Relaxed structures from a DFT study of interstitial H near the interface of ZrO2/SiO2 on Si(001)

They can include metastable forms and reference structures, such as a clean host or a free molecule. Learned potentials proposed many of the starting structures, and made any amorphous part.

A periodic cell (H9O260Si244Zr66, charge +1), relaxed in HSE06:
579
Lattice="10.8885 10.8885 0 -10.8885 10.8885 0 1.0815 -0.3679 38.1182" pbc="T T T"
O -2.567 8.101 0.238
O -8.033 13.602 0.176
O 2.855 13.603 0.176
O -2.567 18.99 0.237
Si -1.427 9.255 0.291
Si -6.857 14.726 0.302
Si 4.032 14.726 0.302
Si -1.426 20.144 0.289
Si 1.595 1.715 0.43
Si 2.004 7.04 0.39
Si 1.596 12.604 0.43
Si 2.004 17.928 0.39
Si -3.687 6.962 0.517
Si -6.785 9.377 0.451
Si 4.103 9.377 0.45
Si -3.686 17.85 0.516
Si -1.713 3.562 0.639
Si -3.383 12.673 0.594
Si 7.505 12.673 0.592
Si -1.712 14.45 0.641
Si 0.243 8.133 1.568
Si -8.064 10.931 1.642
Si 2.825 10.931 1.642
Si 0.243 19.023 1.567
Si 3.023 5.446 1.734
Si -2.412 10.893 1.737
Si 8.476 10.893 1.736
Si -5.219 13.656 1.679
Si 5.67 13.655 1.678
Si 3.024 16.335 1.733
Si -2.583 5.372 1.823
Si -5.256 8.179 1.77
Si 5.632 8.179 1.769
Si -2.582 16.262 1.823
Si 0.1 2.746 1.871
Si 0.101 13.634 1.871
Si -1.105 6.78 3.016
Si -9.365 9.522 3.019
Si 1.525 9.522 3.018
Si -6.622 12.255 2.999
Si 4.268 12.255 2.998
Si -1.105 17.67 3.016
Si 1.555 4.144 3.084
Si -6.553 6.786 3.144
Si 4.336 6.787 3.144
Si -3.86 9.558 3.069
Si 7.029 9.559 3.068
Si 1.557 15.033 3.084
Si -1.11 1.28 3.209
Si -3.97 4.094 3.177
Si -1.108 12.169 3.211
Si -3.969 14.984 3.178
Si -7.982 8.177 4.404
Si -2.488 8.15 4.39
Si 2.906 8.178 4.404
Si -5.265 10.903 4.404
Si 5.624 10.904 4.403
Si -7.967 13.616 4.396
Si 2.924 13.616 4.396
Si -2.488 19.041 4.389
Si -2.546 2.694 4.454
Si 0.207 5.473 4.458
Si -10.639 10.823 4.514
Si 0.251 10.822 4.514
Si -2.545 13.584 4.454
Si 0.209 16.363 4.457
Si -5.252 5.453 4.554
Si -5.253 16.343 4.554
Si -1.165 4.077 5.79
Si 4.243 4.07 5.821
Si -3.838 6.82 5.821
Si 1.561 6.832 5.796
Si -6.61 9.53 5.779
Si -1.158 9.483 5.814
Si 4.279 9.532 5.778
Si -9.291 12.248 5.805
Si -3.913 12.239 5.797
Si 1.601 12.247 5.803
Si 6.975 12.24 5.799
Si -1.162 14.968 5.789
Si 4.246 14.956 5.822
Si -3.839 17.713 5.82
Si 1.561 17.721 5.798
Si -1.159 20.374 5.815
Si 0.202 2.715 7.15
Si -2.534 10.87 7.13
Si 8.355 10.874 7.134
Si 0.207 13.604 7.147
Si -2.505 5.433 7.183
Si 2.901 5.46 7.154
Si 0.2 8.143 7.184
Si -5.235 8.176 7.154
Si 5.654 8.181 7.155
Si -7.946 10.893 7.176
Si 2.945 10.894 7.178
Si -5.261 13.604 7.156
Si 5.631 13.605 7.161
Si -2.503 16.326 7.179
Si 2.904 16.349 7.154
Si 0.2 19.035 7.183
Si -1.183 1.351 8.497
Si -3.897 4.069 8.521
Si 1.547 4.105 8.506
Si -6.601 6.796 8.51
Si 4.285 6.801 8.507
Si -9.327 9.518 8.518
Si -3.87 9.531 8.518
Si 1.566 9.515 8.515
Si 7.018 9.537 8.522
Si -1.179 12.236 8.487
Si -6.586 12.255 8.539
Si 4.307 12.254 8.545
Si -3.899 14.96 8.51
Si 1.554 14.99 8.506
Si -1.152 6.79 8.553
Si -1.154 17.685 8.553
Si 2.935 2.77 9.849
Si 0.159 10.852 9.842
Si 11.048 10.858 9.85
Si 0.201 5.43 9.909
Si 5.636 5.434 9.876
Si -7.943 8.171 9.877
Si -2.535 8.155 9.893
Si 2.945 8.17 9.881
Si 8.358 8.167 9.898
Si -5.209 10.894 9.882
Si 5.688 10.903 9.895
Si -2.553 13.58 9.863
Si 8.341 13.585 9.881
Si 2.945 13.662 9.859
Si 0.204 16.321 9.898
Si 5.638 16.322 9.885
Si 1.549 1.37 11.096
Si 1.556 12.247 11.088
Si -1.211 4.076 11.223
Si -3.91 6.8 11.245
Si 1.577 6.812 11.241
Si 6.971 6.81 11.235
Si -6.542 9.521 11.223
Si 4.349 9.524 11.222
Si -1.214 14.96 11.198
Si 1.577 17.698 11.235
Si 4.292 4.099 11.277
Si -1.189 9.514 11.272
Si 9.693 9.53 11.287
Si -3.875 12.231 11.293
Si 7.017 12.237 11.316
Si 4.307 14.98 11.298
Si -7.934 10.962 12.421
Si 2.96 10.964 12.429
Si 0.156 13.527 12.435
Si 0.168 2.648 12.461
Si -2.56 5.451 12.604
Si 2.955 5.507 12.631
Si 0.209 8.161 12.603
Si -5.249 13.593 12.649
Si -2.561 16.336 12.577
Si 2.959 16.403 12.63
Si 0.22 19.058 12.594
Si -5.218 8.164 12.658
Si 5.676 8.172 12.663
Si -2.583 10.812 12.693
Si 8.327 10.844 12.727
Si 5.67 13.613 12.692
Si 1.523 4.039 13.738
Si 1.535 14.891 13.711
Si -9.23 9.601 13.773
Si 1.66 9.593 13.768
Si -1.102 12.154 13.909
Si -1.19 17.713 13.936
Si -1.168 6.807 13.958
Si -6.629 12.194 13.952
Si 4.271 12.192 13.958
Si 9.779 12.209 13.956
Si -3.941 15.018 14.002
Si -6.643 6.911 14.088
Si 4.24 6.919 14.077
Si 7.006 15.001 14.064
Si -3.893 9.459 14.177
Si 6.999 9.472 14.181
Si 0.069 16.096 15.015
Si 2.617 2.523 15.103
Si 0.037 5.176 15.097
Si 2.618 13.392 15.11
Si -2.318 13.724 15.095
Si 0.556 0.189 15.19
Si -2.168 2.958 15.23
Si -7.618 8.774 15.246
Si -5.797 10.396 15.25
Si 0.561 11.057 15.196
Si 3.271 8.775 15.252
Si 5.093 10.395 15.263
Si -5.037 5.759 15.357
Si 5.839 5.774 15.353
Si -2.646 7.836 15.504
Si 8.236 7.844 15.511
O 1.56 1.397 15.627
O 1.528 12.296 15.632
O -1.055 4.08 15.694
O -1.117 14.927 15.686
O 7.08 6.735 15.797
O -3.83 6.761 15.798
H 0.818 5.803 16.184
H 0.759 16.608 16.211
O 3.046 3.325 16.448
O 3.029 14.218 16.445
O -2.759 13.07 16.52
O 0.315 10.25 16.599
H -5.515 10.827 16.649
O 8.187 13.077 16.568
O 0.322 21.152 16.594
O 2.495 8.667 16.721
H 5.373 10.824 16.663
H -1.201 14.884 16.674
O 2.488 19.549 16.715
O 5.133 5.404 16.768
O 5.129 16.29 16.771
O -1.978 8.095 16.989
O -1.967 18.97 16.993
Si 1.29 9.37 17.576
Si 1.304 20.287 17.57
O -4.393 14.453 17.944
O 6.511 14.457 17.944
Si 2.587 3.4 17.999
O -0.852 5.934 18.047
Si -3.009 13.639 18.025
Si 2.615 14.28 18.006
O 1.08 4.021 18.126
Si 7.888 13.615 18.066
O 1.115 14.94 18.149
O -0.769 16.865 18.084
Si 5.321 4.661 18.181
Si -1.099 7.522 18.243
Si 5.346 15.544 18.18
O 0.342 8.256 18.253
O -1.586 14.477 18.265
Si -1.082 18.452 18.264
O 0.344 19.2 18.28
O -1.639 3.489 18.535
O -8.233 12.818 18.63
O 2.636 12.798 18.611
O 3.838 4.214 18.668
Si -0.377 4.521 18.702
O -8.885 10.294 18.715
O 1.962 10.276 18.732
O 3.864 15.077 18.674
Si -0.316 15.455 18.749
O 7.482 12.417 19.044
O -3.278 12.48 19.071
O -4.94 5.583 19.358
O 5.948 5.574 19.356
Si -8.818 11.665 19.58
Si 2.054 11.655 19.579
O -1.858 7.785 19.676
O -1.867 18.675 19.684
O 0.562 1.247 19.962
O -4.233 10.169 20.04
O 0.551 12.15 19.966
O 6.649 10.118 20.055
O -0.168 4.755 20.275
Si 7.535 11.464 20.336
O -0.204 15.568 20.317
Si -3.328 11.491 20.352
O 9.122 11.152 20.536
O -1.756 11.136 20.579
Si -4.509 5.223 20.882
O -7.942 11.492 20.918
O 2.935 11.493 20.913
Si -4.508 16.097 20.881
Si -0.495 1.035 21.141
O -3.065 15.424 21.122
O -3.064 4.572 21.156
Si -0.482 11.915 21.165
Si -1.684 8.021 21.28
Si -1.694 18.9 21.292
Zr 5.975 8.834 21.382
Zr -4.903 8.853 21.355
O -5.602 15.068 21.518
O 5.287 15.076 21.517
O -4.525 6.693 21.577
O 6.375 6.675 21.58
O -0.507 8.967 21.671
O 7.069 12.126 21.724
O -3.815 12.166 21.723
O -0.513 19.84 21.676
O 3.262 5.779 21.766
O 3.262 16.673 21.763
Zr -1.168 4.485 21.895
O -0.851 2.425 21.958
O 4.139 8.248 21.955
O -6.733 8.258 21.967
O -0.854 13.3 21.982
Zr -1.21 15.344 21.963
O -1.569 6.614 22.128
O -3.033 8.609 22.07
O 7.854 8.598 22.096
O -1.587 17.482 22.123
O 2.861 3.172 22.243
O 2.861 14.063 22.241
O 1.564 18.598 22.25
Si 3.9 4.389 22.288
O 1.553 7.696 22.26
Si 3.899 15.281 22.285
O 0.16 0.292 22.425
O 0.195 11.183 22.439
Si 3.023 7.202 22.477
Si 3.032 18.099 22.474
O -5.484 10.303 22.66
O 5.381 10.301 22.67
Zr -7.744 11.944 22.841
Zr 3.142 11.94 22.839
O 0.396 4.819 23.236
Zr 0.699 9.234 23.222
O 0.392 15.705 23.246
Zr 0.701 20.131 23.217
Zr -3.308 6.662 23.409
O -8.292 9.98 23.369
O 2.594 9.976 23.372
Zr -3.313 17.564 23.429
Zr -4.299 11.778 23.624
Zr 6.583 11.77 23.623
O -6.003 12.845 23.679
O 4.878 12.842 23.682
O 1.605 1.836 23.818
O 1.614 12.727 23.832
O 3.862 4.612 23.94
O -4.415 5.047 23.939
O 3.86 15.505 23.937
O -4.414 15.938 23.944
O -2.031 4.899 24.019
O -2.033 15.785 24.022
Zr -0.453 1.559 24.057
O 3.353 7.228 24.142
O 5.884 7.645 24.146
Zr -0.442 12.442 24.082
O -2.465 12.914 24.108
O 8.416 12.909 24.099
O 3.357 18.119 24.139
O -4.997 7.641 24.153
Zr -6.441 9.227 24.235
Zr 4.434 9.233 24.249
Zr 1.853 3.849 24.257
Zr 1.86 14.739 24.264
Zr -0.464 6.044 24.836
O 0.578 7.85 24.786
Zr -0.458 16.936 24.846
O 0.582 18.738 24.779
O -2.161 7.465 24.875
O -0.243 10.631 24.858
O 10.647 10.64 24.852
O -2.155 18.356 24.885
O -4.651 10.188 24.99
O 6.237 10.181 24.993
Zr 5.034 5.953 25.108
Zr 7.514 14.533 25.145
Zr 5.039 16.843 25.106
O -7.173 11.224 25.192
O 3.717 11.215 25.199
Zr -3.381 14.531 25.159
O 0.117 3.089 25.357
O 0.12 13.98 25.366
O 1.38 5.497 25.561
O -4.308 12.6 25.629
O 6.581 12.596 25.63
O 1.385 16.39 25.565
Zr -6.352 13.099 25.832
Zr 4.541 13.098 25.835
O 2.716 3.037 25.994
O 2.72 13.927 26
Zr 2.142 7.326 26.146
O -7.171 8.783 26.137
O 3.712 8.776 26.149
O -5.298 14.923 26.058
O 5.594 14.921 26.053
Zr 2.151 18.221 26.142
O -4.181 6.287 26.455
O 6.708 6.288 26.454
O 3.756 6.043 26.64
O -2.283 9.782 26.635
O 8.61 9.783 26.638
O 3.761 16.935 26.639
O -1.103 6.02 26.711
O -1.102 16.903 26.716
Zr -2.581 7.599 26.889
Zr 8.308 7.602 26.9
Zr -0.365 10.432 26.93
Zr 10.528 10.441 26.92
Zr -4.077 10.667 26.877
Zr 6.816 10.669 26.876
O 1.48 0.8 27.003
O -2.893 3.766 27.043
O 1.29 9.142 27.018
Zr -7.854 10.48 27.04
Zr 3.032 10.478 27.048
O 1.478 11.686 27.005
O -2.893 14.656 27.049
O 1.291 20.032 27.011
O -0.947 1.48 27.169
O -0.949 12.364 27.168
Zr 0.944 2.743 27.264
Zr 0.947 13.628 27.273
O -6.168 11.793 27.466
O 4.721 11.792 27.469
O -4.39 8.847 27.701
O 6.504 8.847 27.702
Zr -4.378 4.927 28.024
Zr -4.381 15.819 28.03
O -0.903 7.961 28.137
O -0.904 18.843 28.143
O 1.899 6.881 28.195
O 1.907 17.777 28.193
O -0.49 3.942 28.331
O -3.618 12.042 28.308
O 7.272 12.043 28.309
O -0.491 14.827 28.335
O 2.261 3.771 28.453
Zr 8.898 13.394 28.548
O 2.26 14.662 28.457
Zr 3.365 5.479 28.644
Zr -1.99 13.39 28.55
O -5.965 14.571 28.6
O 4.924 14.569 28.595
Zr 3.368 16.371 28.643
O -2.852 6.199 28.677
O -2.854 17.088 28.681
Zr -0.921 5.891 28.885
Zr -0.923 16.775 28.892
O -5.674 6.405 28.988
O 5.212 6.406 28.988
O -8.085 9.699 29.02
O 2.803 9.697 29.027
O 10.631 10.349 29.017
O -0.259 10.351 29.023
Zr 0.841 8.532 29.135
Zr 0.842 19.42 29.131
Zr -5.277 12.781 29.356
Zr 5.612 12.782 29.355
O 0.891 1.893 29.53
Zr -5.099 8.34 29.548
Zr 5.789 8.341 29.549
O 0.895 12.781 29.53
O -3.58 14.36 29.565
O 7.308 14.361 29.563
O -5.473 10.506 29.808
O 5.416 10.505 29.809
O -7.155 12.411 30.037
O 3.735 12.411 30.038
O 0.163 6.972 30.264
O 0.169 17.857 30.263
Zr 2.345 2.973 30.362
O -1.641 12.753 30.438
O 9.245 12.753 30.436
Zr 2.348 13.863 30.364
O 2.874 5.114 30.521
O 2.88 16.003 30.522
O -3.495 8.234 30.554
O 7.393 8.233 30.554
Zr -7.27 10.373 30.679
Zr 3.622 10.374 30.683
Zr 0.003 11.384 30.758
Zr 10.89 11.383 30.753
O -1.328 4.642 30.937
O -1.328 15.533 30.938
O 0.926 9.378 31.048
O 0.928 20.266 31.044
O -6.442 8.5 31.072
O 4.448 8.5 31.075
O -5.031 13.39 31.421
O 5.858 13.391 31.42
Zr -2.961 14.144 31.576
Zr 7.928 14.145 31.575
O 1.954 0.88 31.773
O 1.954 11.769 31.776
O 1.073 3.697 31.857
O 1.074 14.587 31.855
Si -3.17 8.43 32.123
Si 7.72 8.429 32.123
O 3.532 3.41 32.223
Si -0.294 4.508 32.158
O 3.531 14.297 32.225
Si -0.293 15.398 32.158
O -3.805 4.944 32.271
Zr 0.281 7.901 32.331
O -3.805 15.832 32.271
Zr 0.283 18.79 32.329
O 2.431 7.228 32.438
O -1.706 7.88 32.383
O 2.432 18.117 32.437
O -1.704 18.768 32.38
O -3.423 9.973 32.505
O 7.465 9.972 32.505
O -1.004 10.987 32.459
O 9.884 10.985 32.455
Zr 2.533 5.198 32.643
Zr 2.535 16.088 32.643
Si -6.051 13.498 32.689
Si 4.839 13.498 32.689
O 0.357 5.839 32.782
O -3.054 12.615 32.816
O 7.835 12.614 32.815
O 0.358 16.729 32.783
O -4.357 7.603 32.947
O 6.534 7.602 32.949
O -7.684 9.858 32.874
O 3.205 9.858 32.876
Si -2.471 11.149 33.113
Si 8.418 11.148 33.111
O -6.635 12.024 33.06
O 4.255 12.023 33.06
O 4.756 5.967 33.159
Zr -6.809 7.98 33.16
Zr 4.079 7.979 33.161
Si -8.144 11.383 33.161
Si 2.745 11.383 33.163
O 4.755 16.855 33.158
O -1.086 3.612 33.288
Si -4.489 5.957 33.291
Si 6.4 5.957 33.292
O -1.085 14.501 33.288
O -5.455 14.198 34.037
O 5.435 14.197 34.037
O 0.3 8.722 34.136
O 0.3 19.611 34.135
O 1.925 0.797 34.484
O 1.926 11.685 34.486
O 2.435 5.23 34.601
O 2.437 16.119 34.6
O -3.682 5.847 34.703
O -2.615 10.969 34.734
O 8.275 10.969 34.733
O -3.681 16.733 34.703
Si -0.883 3.445 34.94
Si -0.882 14.334 34.94
O 3.42 7.632 35.011
O 3.421 18.522 35.01
O 0.637 2.888 35.298
O 0.637 13.776 35.299
O 3.495 2.526 35.531
O -1.245 4.911 35.507
O -1.623 7.462 35.452
O -2.074 13.396 35.457
O 3.496 13.414 35.531
O 8.814 13.397 35.458
O -1.244 15.799 35.507
O -1.622 18.35 35.451
Si 1.966 1.945 35.637
Si 2.447 6.471 35.634
Si -0.134 8.141 35.569
Si 1.967 12.834 35.638
Si -5.769 13.676 35.563
Si 5.12 13.675 35.563
Si 2.448 17.36 35.633
Si -0.133 19.029 35.568
Si -2.395 6.058 35.679
O -4.671 12.463 35.706
O 6.217 12.462 35.705
Si -2.394 16.946 35.679
Si -3.061 12.139 35.753
Si 7.828 12.138 35.752
O 0.944 6.996 35.93
O 0.946 17.885 35.929
O -0.087 9.213 36.818
O -5.452 14.669 36.821
O 5.438 14.668 36.82
O -0.087 20.102 36.816
O 1.884 1.238 37.094
O 2.872 5.897 37.095
O 1.884 12.127 37.095
O 2.873 16.787 37.094
O -3.026 5.997 37.174
O -3.026 16.886 37.174
O -2.732 11.68 37.257
O 8.157 11.678 37.255
H -0.152 3.62 37.429
H -5.054 9.584 37.361
H 5.833 9.582 37.359
H -0.152 14.508 37.43
O -6.789 7.881 38.096
O 4.099 7.88 38.097
